Relaxed structures: P4/nmm SnO(001) on P21/c La2Si2O7(011)

6 cells of SnO(001) on 1 of La2Si2O7(011), with [110] along [100]; the film is strained by +1.0% and −2.1% in the plane and +0.7% along its normal. The learned potential PET-MAD placed the film on the substrate, for up to three pairs of terminations. DFT then relaxed up to 6 Å on each side of the interface, with the rest of the substrate held and the rest of the film rigid, and the same atoms of each slab alone.

The strained slab of P4/nmm SnO(001) alone (60 O and 60 Sn atoms), relaxed in r2SCAN+rVV10:
120
Lattice="5.4243 0 0 -0.0936 15.7818 0 0 0 35.84" pbc="T T F"
Sn 2.292 2.241 7.093
Sn 4.989 4.872 7.093
Sn 2.261 7.503 7.092
Sn 4.958 10.133 7.092
Sn 2.231 12.763 7.092
Sn 4.926 15.393 7.092
O 0.944 0.926 8.262
O 3.655 0.926 8.25
O 0.928 3.557 8.251
O 3.64 3.557 8.261
O 0.913 6.188 8.262
O 3.625 6.187 8.251
O 0.898 8.818 8.251
O 3.609 8.818 8.262
O 0.882 11.448 8.262
O 3.594 11.447 8.251
O 0.866 14.077 8.251
O 3.578 14.078 8.262
Sn 5.004 2.241 9.415
Sn 2.276 4.872 9.415
Sn 4.973 7.503 9.415
Sn 2.245 10.133 9.416
Sn 4.942 12.763 9.416
Sn 2.214 15.393 9.416
Sn 2.291 2.238 11.958
Sn 4.988 4.869 11.958
Sn 2.26 7.499 11.958
Sn 4.957 10.129 11.958
Sn 2.229 12.759 11.958
Sn 4.925 15.39 11.958
O 0.942 0.923 13.121
O 3.655 0.923 13.113
O 0.927 3.554 13.113
O 3.638 3.553 13.121
O 0.911 6.183 13.121
O 3.624 6.184 13.113
O 0.896 8.814 13.113
O 3.607 8.813 13.121
O 0.879 11.444 13.121
O 3.592 11.444 13.113
O 0.865 14.075 13.113
O 3.576 14.074 13.121
Sn 5.004 2.239 14.275
Sn 2.276 4.869 14.275
Sn 4.972 7.499 14.275
Sn 2.245 10.13 14.275
Sn 4.941 12.76 14.275
Sn 2.213 15.39 14.275
Sn 2.291 2.238 16.762
Sn 4.988 4.869 16.762
Sn 2.26 7.499 16.762
Sn 4.957 10.129 16.762
Sn 2.229 12.759 16.762
Sn 4.925 15.39 16.762
O 0.942 0.923 17.925
O 3.655 0.923 17.917
O 0.927 3.554 17.917
O 3.638 3.553 17.925
O 0.911 6.183 17.925
O 3.624 6.184 17.917
O 0.896 8.814 17.917
O 3.607 8.813 17.925
O 0.879 11.444 17.925
O 3.592 11.444 17.917
O 0.865 14.075 17.917
O 3.576 14.074 17.925
Sn 5.004 2.239 19.079
Sn 2.276 4.869 19.079
Sn 4.972 7.499 19.079
Sn 2.245 10.13 19.079
Sn 4.941 12.76 19.079
Sn 2.213 15.39 19.079
Sn 2.291 2.238 21.567
Sn 4.988 4.869 21.567
Sn 2.26 7.499 21.567
Sn 4.957 10.129 21.567
Sn 2.229 12.759 21.567
Sn 4.925 15.39 21.567
O 0.942 0.923 22.729
O 3.655 0.923 22.721
O 0.927 3.554 22.721
O 3.638 3.553 22.729
O 0.911 6.183 22.729
O 3.624 6.184 22.721
O 0.896 8.814 22.721
O 3.607 8.813 22.729
O 0.879 11.444 22.729
O 3.592 11.444 22.721
O 0.865 14.075 22.721
O 3.576 14.074 22.729
Sn 5.004 2.239 23.884
Sn 2.276 4.869 23.884
Sn 4.972 7.499 23.884
Sn 2.245 10.13 23.884
Sn 4.941 12.76 23.884
Sn 2.213 15.39 23.884
Sn 2.295 2.246 26.466
Sn 4.992 4.876 26.466
Sn 2.264 7.506 26.466
Sn 4.96 10.137 26.466
Sn 2.233 12.767 26.466
Sn 4.929 15.397 26.466
O 0.945 0.931 27.63
O 3.658 0.931 27.62
O 0.93 3.561 27.62
O 3.641 3.562 27.63
O 0.914 6.192 27.63
O 3.627 6.191 27.62
O 0.899 8.822 27.62
O 3.61 8.822 27.63
O 0.882 11.452 27.63
O 3.596 11.452 27.62
O 0.868 14.082 27.62
O 3.579 14.083 27.63
Sn 5.008 2.247 28.793
Sn 2.28 4.877 28.793
Sn 4.976 7.507 28.793
Sn 2.249 10.137 28.793
Sn 4.945 12.768 28.793
Sn 2.217 15.398 28.793
